Relaxed surfaces of MgO (Fm-3m)

Miller indices refer to the conventional cell with roughly a = 4.2 Å. A slab's termination, or an adsorbate's site, needn't be the most stable one. Unless it was free, the lattice is the bulk crystal's, which may come from another functional.

A (100) slab (7 Mg and 7 O atoms), relaxed in r2SCAN:
14
Lattice="2.973 0 0 0 2.973 0 0 0 26.9334" pbc="T T F"
O 0 0 7.138
Mg 1.486 1.486 7.181
Mg 0 0 9.258
O 1.486 1.486 9.265
O 0 0 11.364
Mg 1.486 1.486 11.365
Mg 0 0 13.467
O 1.486 1.486 13.467
O 0 0 15.57
Mg 1.486 1.486 15.568
Mg 0 0 17.675
O 1.486 1.486 17.668
O 0 0 19.796
Mg 1.486 1.486 19.752
